Relaxed surfaces of ScMg2Ag (Fm-3m)

Miller indices refer to the conventional cell with roughly a = 6.8 Å. A slab's termination, or an adsorbate's site, needn't be the most stable one. Unless it was free, the lattice is the bulk crystal's, which may come from another functional.

A (100) slab (10 Ag, 20 Mg and 10 Sc atoms), relaxed in r2SCAN with the first 20 atoms held:
40
Lattice="4.8163 0 0 0 9.6325 0 0 0 31.928" pbc="T T F"
Mg 2.408 0 12.558
Mg 0 2.408 12.558
Mg 2.408 4.816 12.558
Mg 0 7.224 12.558
Sc 0 0 14.261
Ag 2.408 2.408 14.261
Sc 0 4.816 14.261
Ag 2.408 7.224 14.261
Mg 2.408 0 15.964
Mg 0 2.408 15.964
Mg 2.408 4.816 15.964
Mg 0 7.224 15.964
Ag 0 0 17.667
Sc 2.408 2.408 17.667
Ag 0 4.816 17.667
Sc 2.408 7.224 17.667
Mg 2.408 0 19.37
Mg 0 2.408 19.37
Mg 2.408 4.816 19.37
Mg 0 7.224 19.37
Mg 2.408 1.652 7.34
Ag 2.408 8.075 7.751
Sc 0 9.558 8.49
Mg 0 6.516 8.663
Mg 0 2.996 8.816
Mg 2.408 4.755 9.37
Sc 2.408 1.71 10.275
Sc 2.408 7.742 10.385
Ag 0 4.849 11.009
Ag 0 9.629 11.188
Ag 2.408 2.409 20.742
Ag 2.408 7.256 20.918
Sc 0 0.517 21.546
Sc 0 4.113 21.655
Mg 0 7.16 22.557
Mg 2.408 5.397 23.111
Mg 2.408 8.918 23.266
Sc 2.408 2.327 23.441
Ag 0 0.843 24.181
Mg 0 4.055 24.589

A (100) slab (5 Ag, 10 Mg and 5 Sc atoms), relaxed in r2SCAN with the first 8 atoms held:
20
Lattice="4.8163 0 0 0 4.8163 0 0 0 30.2252" pbc="T T F"
Sc 0 0 12.558
Ag 2.408 2.408 12.558
Mg 2.408 0 14.261
Mg 0 2.408 14.261
Ag 0 0 15.964
Sc 2.408 2.408 15.964
Mg 2.408 0 17.667
Mg 0 2.408 17.667
Mg 2.408 0 7.382
Mg 0 2.408 7.382
Ag 0 0 9.209
Sc 2.408 2.408 9.19
Mg 2.408 0 10.868
Mg 0 2.408 10.868
Ag 2.408 2.408 19.337
Sc 0 0 19.38
Mg 2.408 0 21.096
Mg 0 2.408 21.096
Ag 0 0 22.476
Sc 2.408 2.408 22.947

A (311) slab (14 Ag, 28 Mg and 14 Sc atoms), relaxed in r2SCAN with the first 22 atoms held:
56
Lattice="8.342 0 0 2.7807 9.2224 0 0 0 29.2756" pbc="T T F"
Mg 6.952 2.934 12.071
Mg 8.342 7.546 12.071
Ag 4.171 3.773 12.584
Ag 5.561 8.384 12.584
Mg 0 0 13.098
Mg 1.39 4.611 13.098
Sc 5.561 0.838 13.611
Sc 6.952 5.45 13.611
Mg 2.781 1.677 14.124
Mg 4.171 6.288 14.124
Ag 8.342 2.515 14.638
Ag 9.732 7.126 14.638
Mg 5.561 3.354 15.151
Mg 6.952 7.965 15.151
Sc 2.781 4.192 15.665
Sc 4.171 8.803 15.665
Mg 6.952 0.419 16.178
Mg 8.342 5.03 16.178
Ag 4.171 1.258 16.691
Ag 5.561 5.869 16.691
Mg 1.39 2.096 17.205
Mg 2.781 6.707 17.205
Sc 4.991 8.599 7.206
Mg 5.282 1.009 7.805
Mg 6.946 5.349 8.052
Mg 9.854 7.589 8.529
Mg 1.98 4.428 8.598
Ag 2.712 1.629 8.78
Mg 7.916 2.329 8.823
Ag 4.27 6.384 8.763
Sc 6.856 8.039 9.438
Sc 4.833 3.579 9.599
Mg 3.964 8.891 10.143
Ag 6.793 0.396 10.646
Ag 8.292 5.056 10.636
Mg 5.639 5.961 11.143
Sc 2.688 6.224 11.098
Mg 4.162 1.174 11.162
Sc 1.591 2.546 11.165
Sc 6.751 2.485 18.111
Mg 4.18 3.856 18.113
Mg 5.484 8.292 18.133
Sc 8.435 8.029 18.178
Ag 1.549 4.635 18.629
Ag 2.831 9.197 18.639
Mg 7.159 5.361 19.133
Sc 3.509 1.451 19.677
Sc 4.267 6.214 19.837
Mg 8.768 2.701 20.453
Ag 5.63 3.401 20.495
Ag 6.853 7.869 20.512
Mg 6.362 0.603 20.678
Mg 9.611 6.664 20.746
Mg 4.177 8.904 21.223
Mg 3.06 4.021 21.47
Sc 6.132 5.654 22.069

A (110) slab (6 Ag, 12 Mg and 6 Sc atoms), relaxed in r2SCAN with the first 8 atoms held:
24
Lattice="4.8163 0 0 0 6.8112 0 0 0 26.9406" pbc="T T F"
Sc 0 0 12.266
Mg 2.408 1.703 12.266
Ag 0 3.406 12.266
Mg 2.408 5.108 12.266
Ag 2.408 0 14.674
Mg 0 1.703 14.674
Sc 2.408 3.406 14.674
Mg 0 5.108 14.674
Mg 2.408 1.785 7.142
Mg 2.408 5.026 7.142
Sc 0 0 7.505
Ag 0 3.406 7.747
Sc 2.408 3.406 9.656
Ag 2.408 0 9.903
Mg 0 1.672 9.922
Mg 0 5.139 9.922
Mg 2.408 1.734 17.019
Ag 0 3.406 17.037
Mg 2.408 5.077 17.019
Sc 0 0 17.285
Ag 2.408 0 19.194
Sc 2.408 3.406 19.436
Mg 0 1.62 19.798
Mg 0 5.191 19.798

A (331) slab (14 Ag, 28 Mg and 14 Sc atoms), relaxed in r2SCAN with the first 20 atoms held:
56
Lattice="9.6325 0 0 2.4081 10.4968 0 0 0 25.4475" pbc="T T F"
Ag 2.408 0.552 10.966
Ag 7.224 0.552 10.966
Mg 2.408 9.392 11.356
Mg 7.224 9.392 11.356
Sc 4.816 7.734 11.747
Sc 9.633 7.734 11.747
Mg 2.408 6.077 12.138
Mg 7.224 6.077 12.138
Ag 4.816 4.42 12.528
Ag 9.633 4.42 12.528
Mg 2.408 2.762 12.919
Mg 7.224 2.762 12.919
Sc 4.816 1.105 13.31
Sc 9.633 1.105 13.31
Mg 4.816 9.944 13.7
Mg 9.633 9.944 13.7
Ag 2.408 8.287 14.091
Ag 7.224 8.287 14.091
Mg 4.816 6.63 14.482
Mg 9.633 6.63 14.482
Mg 7.23 2.362 6.873
Mg 2.154 5.183 7.513
Mg 7.692 5.48 7.542
Ag 4.758 3.196 8.127
Ag 9.687 3.252 8.11
Mg 2.414 1.55 8.197
Mg 9.826 8.109 8.485
Sc 5.57 0.102 8.585
Sc 8.963 0.297 8.628
Mg 4.838 8.976 8.925
Mg 5.045 5.761 9.308
Ag 2.553 7.117 9.624
Ag 7.332 7.351 9.589
Sc 7.197 3.325 9.659
Mg 9.592 5.432 9.878
Sc 2.641 3.986 10.071
Mg 4.734 2.084 10.671
Mg 9.829 2.282 10.69
Mg 5.126 3.442 15.12
Mg 9.328 3.425 15.095
Ag 7.309 1.526 15.422
Sc 2.392 4.76 15.539
Ag 2.381 1.758 15.577
Sc 7.214 5.661 15.619
Mg 0.055 0.025 16.173
Mg 4.848 0.526 16.299
Sc 8.9 8.534 16.598
Sc 5.528 8.575 16.607
Mg 2.411 7.579 16.764
Ag 4.742 5.639 17.114
Ag 9.638 5.591 17.104
Mg 7.175 3.226 17.546
Sc 0.798 2.872 17.784
Sc 3.925 2.999 17.876
Mg 7.186 6.33 18.437
Mg 2.305 5.338 18.708

A (311) slab (10 Ag, 20 Mg and 10 Sc atoms), relaxed in RPBE with the first 14 atoms held:
40
Lattice="4.9153 0 0 0 16.3021 0 0 0 25.3794" pbc="T T F"
Mg 2.458 3.705 11.118
Mg 0 11.856 11.118
Sc 2.458 0.741 11.642
Sc 0 8.892 11.642
Mg 0 5.928 12.166
Mg 2.458 14.079 12.166
Ag 0 2.964 12.69
Ag 2.458 11.115 12.69
Mg 0 0 13.214
Mg 2.458 8.151 13.214
Sc 2.458 5.187 13.738
Sc 0 13.338 13.738
Mg 2.458 2.223 14.262
Mg 0 10.374 14.262
Sc 0 2.714 7.129
Mg 2.458 5.136 7.946
Mg 0 13.643 8.094
Ag 2.458 2.295 8.703
Mg 2.458 15.536 8.822
Mg 0 7.295 8.91
Ag 0 10.438 8.876
Sc 2.458 12.38 9.472
Sc 0 4.277 9.602
Mg 2.458 9.217 9.718
Mg 0 1.188 9.825
Ag 2.458 6.528 10.673
Ag 0 14.802 10.801
Ag 0 7.428 14.578
Ag 2.458 15.702 14.707
Mg 0 4.74 15.555
Mg 2.458 13.013 15.661
Sc 0 1.651 15.777
Sc 2.458 9.85 15.907
Ag 0 11.792 16.504
Mg 0 14.935 16.469
Mg 2.458 6.694 16.557
Ag 2.458 3.634 16.676
Mg 0 8.587 17.285
Mg 2.458 0.792 17.433
Sc 0 3.214 18.25

A (311) slab (10 Ag, 20 Mg and 10 Sc atoms), relaxed in RPBE with the first 21 atoms held:
40
Lattice="4.9153 0 0 0 16.3021 0 0 0 25.3794" pbc="T T F"
Sc 0 2.714 5.879
Mg 2.458 5.136 6.696
Mg 0 13.643 6.844
Ag 2.458 2.295 7.453
Ag 0 10.438 7.626
Mg 2.458 15.536 7.572
Mg 0 7.295 7.66
Sc 2.458 12.38 8.222
Sc 0 4.277 8.352
Mg 2.458 9.217 8.468
Mg 0 1.188 8.575
Ag 2.458 6.528 9.423
Ag 0 14.802 9.551
Mg 2.458 3.705 9.868
Mg 0 11.856 9.868
Sc 2.458 0.741 10.392
Sc 0 8.892 10.392
Mg 0 5.928 10.916
Mg 2.458 14.079 10.916
Ag 0 2.964 11.44
Ag 2.458 11.115 11.44
Mg 0 0.041 12.058
Mg 2.458 8.231 12.087
Mg 2.458 2.238 12.827
Sc 2.458 5.197 12.826
Mg 0 10.283 12.899
Sc 0 13.303 12.856
Ag 0 7.424 13.334
Ag 2.458 15.737 13.38
Sc 0 2.142 14.414
Sc 2.458 10.458 14.543
Mg 0 5.186 14.983
Mg 2.458 13.52 15.099
Mg 2.458 7.255 15.206
Ag 0 11.959 15.328
Mg 0 15.395 15.256
Ag 2.458 3.68 15.482
Mg 0 9.013 15.932
Mg 2.458 0.891 15.969
Sc 0 2.842 17.149

A (311) slab with H added as an adsorbate (20 Ag, 1 H, 40 Mg and 20 Sc atoms), relaxed in RPBE with the first 42 atoms held:
81
Lattice="9.8305 0 0 0 16.3021 0 0 0 25.3794" pbc="T T F"
Sc 0 2.714 5.879
Sc 4.915 2.714 5.879
Mg 2.458 5.136 6.696
Mg 7.373 5.136 6.696
Mg 0 13.643 6.844
Mg 4.915 13.643 6.844
Ag 2.458 2.295 7.453
Ag 7.373 2.295 7.453
Ag 0 10.438 7.626
Ag 4.915 10.438 7.626
Mg 2.458 15.536 7.572
Mg 7.373 15.536 7.572
Mg 0 7.295 7.66
Mg 4.915 7.295 7.66
Sc 2.458 12.38 8.222
Sc 7.373 12.38 8.222
Sc 0 4.277 8.352
Sc 4.915 4.277 8.352
Mg 2.458 9.217 8.468
Mg 7.373 9.217 8.468
Mg 0 1.188 8.575
Mg 4.915 1.188 8.575
Ag 2.458 6.528 9.423
Ag 7.373 6.528 9.423
Ag 0 14.802 9.551
Ag 4.915 14.802 9.551
Mg 2.458 3.705 9.868
Mg 7.373 3.705 9.868
Mg 0 11.856 9.868
Mg 4.915 11.856 9.868
Sc 2.458 0.741 10.392
Sc 7.373 0.741 10.392
Sc 0 8.892 10.392
Sc 4.915 8.892 10.392
Mg 0 5.928 10.916
Mg 4.915 5.928 10.916
Mg 2.458 14.079 10.916
Mg 7.373 14.079 10.916
Ag 0 2.964 11.44
Ag 4.915 2.964 11.44
Ag 2.458 11.115 11.44
Ag 7.373 11.115 11.44
Mg 2.458 8.254 12.102
Mg 7.373 8.259 12.137
Mg 4.95 16.245 12.092
Mg 9.796 16.245 12.091
Sc 2.457 5.166 12.7
Mg 7.372 2.327 12.808
Sc 7.373 5.261 12.818
Mg 2.458 2.16 12.88
Mg 5.046 10.283 12.964
Mg 9.7 10.283 12.964
Sc 0.606 13.22 13.036
Sc 4.308 13.22 13.036
Ag 2.458 15.6 13.331
Ag 4.924 7.389 13.357
Ag 9.822 7.389 13.357
Ag 7.373 15.951 13.637
Mg 7.373 13.135 14.047
Sc 5.01 1.91 14.526
Sc 9.736 1.909 14.523
Sc 2.458 10.54 14.516
Mg 0.046 5.022 14.93
Mg 4.869 5.022 14.931
Sc 7.373 10.162 14.872
Mg 2.458 7.161 15.107
Ag 2.457 3.57 15.24
Ag 7.373 3.757 15.417
Mg 7.373 7.043 15.363
Ag 4.974 11.901 15.422
Ag 9.771 11.901 15.422
Mg 5.168 15.149 15.443
Mg 9.578 15.15 15.443
Mg 2.458 13.533 15.615
Mg 2.457 0.511 15.858
Mg 0.12 8.892 15.986
Mg 4.795 8.892 15.986
Mg 7.374 1.137 16.401
Sc 0.764 2.683 17.34
Sc 4.15 2.685 17.343
H 2.457 2.474 18.46

A (311) slab with H added as an adsorbate (20 Ag, 1 H, 40 Mg and 20 Sc atoms), relaxed in RPBE with the first 42 atoms held:
81
Lattice="9.8305 0 0 0 16.3021 0 0 0 25.3794" pbc="T T F"
Sc 0 2.714 5.879
Sc 4.915 2.714 5.879
Mg 2.458 5.136 6.696
Mg 7.373 5.136 6.696
Mg 0 13.643 6.844
Mg 4.915 13.643 6.844
Ag 2.458 2.295 7.453
Ag 7.373 2.295 7.453
Ag 0 10.438 7.626
Ag 4.915 10.438 7.626
Mg 2.458 15.536 7.572
Mg 7.373 15.536 7.572
Mg 0 7.295 7.66
Mg 4.915 7.295 7.66
Sc 2.458 12.38 8.222
Sc 7.373 12.38 8.222
Sc 0 4.277 8.352
Sc 4.915 4.277 8.352
Mg 2.458 9.217 8.468
Mg 7.373 9.217 8.468
Mg 0 1.188 8.575
Mg 4.915 1.188 8.575
Ag 2.458 6.528 9.423
Ag 7.373 6.528 9.423
Ag 0 14.802 9.551
Ag 4.915 14.802 9.551
Mg 2.458 3.705 9.868
Mg 7.373 3.705 9.868
Mg 0 11.856 9.868
Mg 4.915 11.856 9.868
Sc 2.458 0.741 10.392
Sc 7.373 0.741 10.392
Sc 0 8.892 10.392
Sc 4.915 8.892 10.392
Mg 0 5.928 10.916
Mg 4.915 5.928 10.916
Mg 2.458 14.079 10.916
Mg 7.373 14.079 10.916
Ag 0 2.964 11.44
Ag 4.915 2.964 11.44
Ag 2.458 11.115 11.44
Ag 7.373 11.115 11.44
Mg 0.025 16.169 12.047
Mg 4.897 16.158 12.045
Mg 2.46 8.25 12.146
Mg 7.363 8.285 12.186
Sc 7.368 5.213 12.515
Sc 2.465 5.227 12.592
Mg 7.369 2.237 12.9
Mg 2.454 2.272 12.892
Mg 0.232 10.244 13.013
Mg 4.729 10.254 13.005
Sc 9.205 13.179 13.042
Sc 5.57 13.182 13.075
Ag 0.016 7.344 13.345
Ag 4.874 7.35 13.41
Ag 7.383 15.689 13.483
Ag 2.463 15.788 13.573
Mg 2.476 12.863 13.973
Mg 9.811 4.694 14.336
Mg 4.962 4.688 14.365
Sc 0.002 1.602 14.525
Sc 4.904 1.59 14.519
Sc 7.412 10.593 14.479
Sc 2.479 9.847 15.066
Mg 7.433 6.729 15.187
Mg 2.447 6.716 15.307
Ag 7.386 3.523 15.425
Ag 2.474 3.666 15.413
Ag 0.107 11.819 15.441
Ag 4.855 11.792 15.452
Mg 0.354 14.928 15.485
Mg 4.569 14.917 15.519
Mg 7.392 13.549 15.626
Mg 5.282 8.78 15.937
Mg 9.582 8.785 15.912
Mg 7.372 0.67 16.2
Mg 2.447 0.944 16.288
H 1.774 8.384 16.303
Sc 0.025 3.14 17.015
Sc 4.926 3.086 17.022

A (311) slab with H added as an adsorbate (20 Ag, 1 H, 40 Mg and 20 Sc atoms), relaxed in RPBE with the first 42 atoms held:
81
Lattice="9.8305 0 0 0 16.3021 0 0 0 25.3794" pbc="T T F"
Sc 0 2.714 5.879
Sc 4.915 2.714 5.879
Mg 2.458 5.136 6.696
Mg 7.373 5.136 6.696
Mg 0 13.643 6.844
Mg 4.915 13.643 6.844
Ag 2.458 2.295 7.453
Ag 7.373 2.295 7.453
Ag 0 10.438 7.626
Ag 4.915 10.438 7.626
Mg 2.458 15.536 7.572
Mg 7.373 15.536 7.572
Mg 0 7.295 7.66
Mg 4.915 7.295 7.66
Sc 2.458 12.38 8.222
Sc 7.373 12.38 8.222
Sc 0 4.277 8.352
Sc 4.915 4.277 8.352
Mg 2.458 9.217 8.468
Mg 7.373 9.217 8.468
Mg 0 1.188 8.575
Mg 4.915 1.188 8.575
Ag 2.458 6.528 9.423
Ag 7.373 6.528 9.423
Ag 0 14.802 9.551
Ag 4.915 14.802 9.551
Mg 2.458 3.705 9.868
Mg 7.373 3.705 9.868
Mg 0 11.856 9.868
Mg 4.915 11.856 9.868
Sc 2.458 0.741 10.392
Sc 7.373 0.741 10.392
Sc 0 8.892 10.392
Sc 4.915 8.892 10.392
Mg 0 5.928 10.916
Mg 4.915 5.928 10.916
Mg 2.458 14.079 10.916
Mg 7.373 14.079 10.916
Ag 0 2.964 11.44
Ag 4.915 2.964 11.44
Ag 2.458 11.115 11.44
Ag 7.373 11.115 11.44
Mg 2.458 8.227 12.102
Mg 7.373 8.281 12.139
Mg 0.018 16.189 12.063
Mg 4.898 16.189 12.063
Sc 7.373 5.203 12.591
Sc 2.458 5.2 12.664
Mg 2.458 2.245 12.875
Mg 7.373 2.232 12.866
Mg 0.142 10.271 12.97
Mg 4.773 10.271 12.97
Sc 5.576 13.18 13.047
Sc 9.17 13.18 13.047
Ag 0.024 7.387 13.339
Ag 4.891 7.387 13.339
Ag 7.373 15.673 13.484
Ag 2.458 15.758 13.558
Mg 2.458 12.933 14.053
Sc 4.925 1.757 14.481
Sc 9.821 1.757 14.481
Mg 4.956 4.859 14.532
Mg 9.79 4.859 14.532
Sc 7.373 10.557 14.553
Sc 2.458 9.978 14.885
Mg 7.373 6.972 15.126
Ag 7.373 3.534 15.426
Ag 2.458 3.689 15.408
Mg 2.458 6.838 15.379
Mg 0.238 15.062 15.402
Mg 4.677 15.062 15.402
Ag 0.071 11.808 15.467
Ag 4.844 11.808 15.467
Mg 7.373 13.525 15.646
H 2.458 11.774 15.751
Mg 5.08 8.776 15.973
Mg 9.666 8.776 15.973
Mg 7.373 0.7 16.133
Mg 2.458 0.947 16.183
Sc 0.027 3.035 17.064
Sc 4.889 3.035 17.064

A (311) slab (20 Ag, 40 Mg and 20 Sc atoms), relaxed in RPBE with the first 42 atoms held:
80
Lattice="9.8305 0 0 0 16.3021 0 0 0 25.3794" pbc="T T F"
Sc 0 2.714 5.879
Sc 4.915 2.714 5.879
Mg 2.458 5.136 6.696
Mg 7.373 5.136 6.696
Mg 0 13.643 6.844
Mg 4.915 13.643 6.844
Ag 2.458 2.295 7.453
Ag 7.373 2.295 7.453
Ag 0 10.438 7.626
Ag 4.915 10.438 7.626
Mg 2.458 15.536 7.572
Mg 7.373 15.536 7.572
Mg 0 7.295 7.66
Mg 4.915 7.295 7.66
Sc 2.458 12.38 8.222
Sc 7.373 12.38 8.222
Sc 0 4.277 8.352
Sc 4.915 4.277 8.352
Mg 2.458 9.217 8.468
Mg 7.373 9.217 8.468
Mg 0 1.188 8.575
Mg 4.915 1.188 8.575
Ag 2.458 6.528 9.423
Ag 7.373 6.528 9.423
Ag 0 14.802 9.551
Ag 4.915 14.802 9.551
Mg 2.458 3.705 9.868
Mg 7.373 3.705 9.868
Mg 0 11.856 9.868
Mg 4.915 11.856 9.868
Sc 2.458 0.741 10.392
Sc 7.373 0.741 10.392
Sc 0 8.892 10.392
Sc 4.915 8.892 10.392
Mg 0 5.928 10.916
Mg 4.915 5.928 10.916
Mg 2.458 14.079 10.916
Mg 7.373 14.079 10.916
Ag 0 2.964 11.44
Ag 4.915 2.964 11.44
Ag 2.458 11.115 11.44
Ag 7.373 11.115 11.44
Mg 2.458 8.275 12.132
Mg 7.373 8.26 12.137
Mg 4.934 16.162 12.057
Mg 9.812 16.161 12.056
Sc 2.457 5.209 12.565
Sc 7.373 5.244 12.625
Mg 2.458 2.23 12.892
Mg 7.372 2.298 12.869
Mg 5.075 10.26 12.986
Mg 9.671 10.26 12.986
Sc 0.671 13.171 13.083
Sc 4.244 13.171 13.083
Ag 4.927 7.372 13.348
Ag 9.819 7.372 13.348
Ag 2.458 15.676 13.499
Ag 7.373 15.842 13.578
Mg 7.373 12.964 13.958
Mg 0.026 4.779 14.435
Mg 4.889 4.779 14.435
Sc 4.933 1.665 14.503
Sc 9.813 1.664 14.501
Sc 2.458 10.493 14.54
Sc 7.373 10.009 14.952
Mg 2.458 6.902 15.151
Ag 2.457 3.544 15.412
Ag 7.373 3.685 15.409
Mg 7.373 6.837 15.354
Ag 4.987 11.821 15.445
Ag 9.758 11.821 15.445
Mg 5.217 14.981 15.481
Mg 9.528 14.981 15.481
Mg 2.458 13.505 15.677
Mg 0.164 8.767 15.98
Mg 4.751 8.767 15.98
Mg 2.457 0.702 16.169
Mg 7.374 0.963 16.27
Sc 0.009 3.088 17.038
Sc 4.905 3.089 17.04

A (311) slab with CO added as an adsorbate (20 Ag, 1 C, 40 Mg, 1 O and 20 Sc atoms), relaxed in RPBE with the first 42 atoms held:
82
Lattice="9.8305 0 0 0 16.3021 0 0 0 25.3794" pbc="T T F"
Sc 0 2.714 5.879
Sc 4.915 2.714 5.879
Mg 2.458 5.136 6.696
Mg 7.373 5.136 6.696
Mg 0 13.643 6.844
Mg 4.915 13.643 6.844
Ag 2.458 2.295 7.453
Ag 7.373 2.295 7.453
Ag 0 10.438 7.626
Ag 4.915 10.438 7.626
Mg 2.458 15.536 7.572
Mg 7.373 15.536 7.572
Mg 0 7.295 7.66
Mg 4.915 7.295 7.66
Sc 2.458 12.38 8.222
Sc 7.373 12.38 8.222
Sc 0 4.277 8.352
Sc 4.915 4.277 8.352
Mg 2.458 9.217 8.468
Mg 7.373 9.217 8.468
Mg 0 1.188 8.575
Mg 4.915 1.188 8.575
Ag 2.458 6.528 9.423
Ag 7.373 6.528 9.423
Ag 0 14.802 9.551
Ag 4.915 14.802 9.551
Mg 2.458 3.705 9.868
Mg 7.373 3.705 9.868
Mg 0 11.856 9.868
Mg 4.915 11.856 9.868
Sc 2.458 0.741 10.392
Sc 7.373 0.741 10.392
Sc 0 8.892 10.392
Sc 4.915 8.892 10.392
Mg 0 5.928 10.916
Mg 4.915 5.928 10.916
Mg 2.458 14.079 10.916
Mg 7.373 14.079 10.916
Ag 0 2.964 11.44
Ag 4.915 2.964 11.44
Ag 2.458 11.115 11.44
Ag 7.373 11.115 11.44
Mg 7.38 8.073 12.136
Mg 2.464 8.178 12.092
Mg 0.004 16.273 12.142
Mg 4.924 16.261 12.187
Sc 2.093 5.089 12.675
Sc 7.875 4.973 12.904
Mg 2.642 2.084 12.983
Mg 5.158 10.241 12.989
Mg 9.612 10.189 13.015
Sc 0.614 13.108 12.992
Sc 4.336 13.138 13.004
Mg 7.078 2.083 13.062
Ag 4.921 7.454 13.349
Ag 0.028 7.315 13.394
Ag 2.468 15.533 13.447
Ag 7.4 15.616 13.453
Mg 4.945 4.665 13.921
Mg 7.406 12.804 13.996
Sc 9.783 2.282 14.442
Sc 2.495 10.405 14.461
Sc 7.365 9.853 15.034
Ag 2.486 3.884 15.135
Mg 2.719 6.865 15.204
Mg 9.569 15.059 15.249
Sc 4.752 1.826 15.27
Ag 9.811 11.709 15.411
Ag 4.991 11.767 15.42
Mg 5.328 14.911 15.428
Ag 7.211 3.71 15.495
Mg 9.792 5.247 15.452
Mg 6.967 6.731 15.471
Mg 2.469 13.404 15.576
Mg 2.229 0.393 16.011
Mg 0.256 8.632 15.97
Mg 4.713 8.876 16.211
Mg 7.591 0.998 16.283
C 3.459 2.309 16.947
Sc 4.609 4.205 17.108
Sc 1.388 2.87 17.44
O 3.293 3.028 18.2

A (311) slab with CO added as an adsorbate (20 Ag, 1 C, 40 Mg, 1 O and 20 Sc atoms), relaxed in RPBE with the first 42 atoms held:
82
Lattice="9.8305 0 0 0 16.3021 0 0 0 25.3794" pbc="T T F"
Sc 0 2.714 5.879
Sc 4.915 2.714 5.879
Mg 2.458 5.136 6.696
Mg 7.373 5.136 6.696
Mg 0 13.643 6.844
Mg 4.915 13.643 6.844
Ag 2.458 2.295 7.453
Ag 7.373 2.295 7.453
Ag 0 10.438 7.626
Ag 4.915 10.438 7.626
Mg 2.458 15.536 7.572
Mg 7.373 15.536 7.572
Mg 0 7.295 7.66
Mg 4.915 7.295 7.66
Sc 2.458 12.38 8.222
Sc 7.373 12.38 8.222
Sc 0 4.277 8.352
Sc 4.915 4.277 8.352
Mg 2.458 9.217 8.468
Mg 7.373 9.217 8.468
Mg 0 1.188 8.575
Mg 4.915 1.188 8.575
Ag 2.458 6.528 9.423
Ag 7.373 6.528 9.423
Ag 0 14.802 9.551
Ag 4.915 14.802 9.551
Mg 2.458 3.705 9.868
Mg 7.373 3.705 9.868
Mg 0 11.856 9.868
Mg 4.915 11.856 9.868
Sc 2.458 0.741 10.392
Sc 7.373 0.741 10.392
Sc 0 8.892 10.392
Sc 4.915 8.892 10.392
Mg 0 5.928 10.916
Mg 4.915 5.928 10.916
Mg 2.458 14.079 10.916
Mg 7.373 14.079 10.916
Ag 0 2.964 11.44
Ag 4.915 2.964 11.44
Ag 2.458 11.115 11.44
Ag 7.373 11.115 11.44
Mg 4.927 16.174 12.049
Mg 2.455 8.258 12.122
Mg 7.377 8.258 12.137
Mg 9.812 16.144 12.055
Sc 2.429 5.189 12.57
Sc 7.398 5.242 12.616
Mg 2.437 2.21 12.92
Mg 7.401 2.291 12.89
Mg 5.095 10.259 12.982
Mg 9.672 10.262 12.989
Sc 0.697 13.169 13.111
Sc 4.28 13.17 13.062
Ag 4.928 7.385 13.339
Ag 9.817 7.356 13.355
Ag 2.466 15.655 13.502
Ag 7.36 15.821 13.55
Mg 7.399 12.967 13.989
Mg 4.895 4.775 14.393
Sc 4.941 1.665 14.506
Mg 0.013 4.759 14.509
Sc 2.475 10.462 14.52
Sc 9.81 1.56 14.587
Sc 7.384 10.001 14.96
Mg 2.47 6.879 15.15
Mg 7.366 6.827 15.337
Ag 2.484 3.6 15.402
Ag 7.336 3.704 15.413
Ag 4.999 11.801 15.432
Ag 9.786 11.815 15.468
Mg 5.22 14.98 15.469
Mg 9.594 15 15.48
Mg 2.505 13.454 15.655
Mg 0.18 8.751 15.974
Mg 4.76 8.759 15.977
Mg 2.451 0.744 16.098
Mg 7.365 0.979 16.21
C 9.806 0.874 16.556
Sc 4.892 3.097 17.038
Sc 0.037 2.934 17.202
O 9.803 1.086 17.919

A (311) slab (20 Ag, 40 Mg and 20 Sc atoms), relaxed in RPBE with the first 42 atoms held:
80
Lattice="9.8305 0 0 0 16.3021 0 0 0 25.3794" pbc="T T F"
Sc 0 2.714 5.879
Sc 4.915 2.714 5.879
Mg 2.458 5.136 6.696
Mg 7.373 5.136 6.696
Mg 0 13.643 6.844
Mg 4.915 13.643 6.844
Ag 2.458 2.295 7.453
Ag 7.373 2.295 7.453
Ag 0 10.438 7.626
Ag 4.915 10.438 7.626
Mg 2.458 15.536 7.572
Mg 7.373 15.536 7.572
Mg 0 7.295 7.66
Mg 4.915 7.295 7.66
Sc 2.458 12.38 8.222
Sc 7.373 12.38 8.222
Sc 0 4.277 8.352
Sc 4.915 4.277 8.352
Mg 2.458 9.217 8.468
Mg 7.373 9.217 8.468
Mg 0 1.188 8.575
Mg 4.915 1.188 8.575
Ag 2.458 6.528 9.423
Ag 7.373 6.528 9.423
Ag 0 14.802 9.551
Ag 4.915 14.802 9.551
Mg 2.458 3.705 9.868
Mg 7.373 3.705 9.868
Mg 0 11.856 9.868
Mg 4.915 11.856 9.868
Sc 2.458 0.741 10.392
Sc 7.373 0.741 10.392
Sc 0 8.892 10.392
Sc 4.915 8.892 10.392
Mg 0 5.928 10.916
Mg 4.915 5.928 10.916
Mg 2.458 14.079 10.916
Mg 7.373 14.079 10.916
Ag 0 2.964 11.44
Ag 4.915 2.964 11.44
Ag 2.458 11.115 11.44
Ag 7.373 11.115 11.44
Mg 2.473 8.078 12.074
Mg 7.374 8.06 12.141
Mg 0.011 16.225 12.09
Mg 4.922 16.188 12.169
Sc 1.971 4.901 12.848
Sc 7.864 4.924 12.888
Mg 5.155 10.161 13.02
Mg 9.603 10.16 13.018
Sc 0.585 13.064 12.963
Sc 4.344 13.063 12.982
Mg 2.841 1.991 13.136
Mg 6.944 2.052 13.129
Ag 0.02 7.32 13.382
Ag 4.932 7.365 13.393
Ag 2.434 15.469 13.439
Ag 7.421 15.616 13.417
Mg 4.91 4.586 13.788
Mg 7.377 12.892 14.084
Sc 9.801 2.245 14.284
Sc 2.485 10.379 14.464
Mg 2.611 6.97 15.114
Sc 7.361 9.962 15.078
Mg 9.666 15.088 15.163
Mg 0.024 5.286 15.339
Mg 5.118 15.165 15.292
Mg 7.185 6.857 15.356
Ag 4.949 11.725 15.433
Ag 9.819 11.717 15.408
Sc 4.881 2.138 15.572
Ag 2.435 3.665 15.587
Ag 7.351 3.75 15.624
Mg 2.47 13.397 15.554
Mg 2.184 0.591 15.987
Mg 0.191 8.674 15.989
Mg 7.614 0.827 16.08
Mg 4.76 8.69 16.195
Sc 4.791 5.177 16.697
Sc 0.068 2.84 17.171
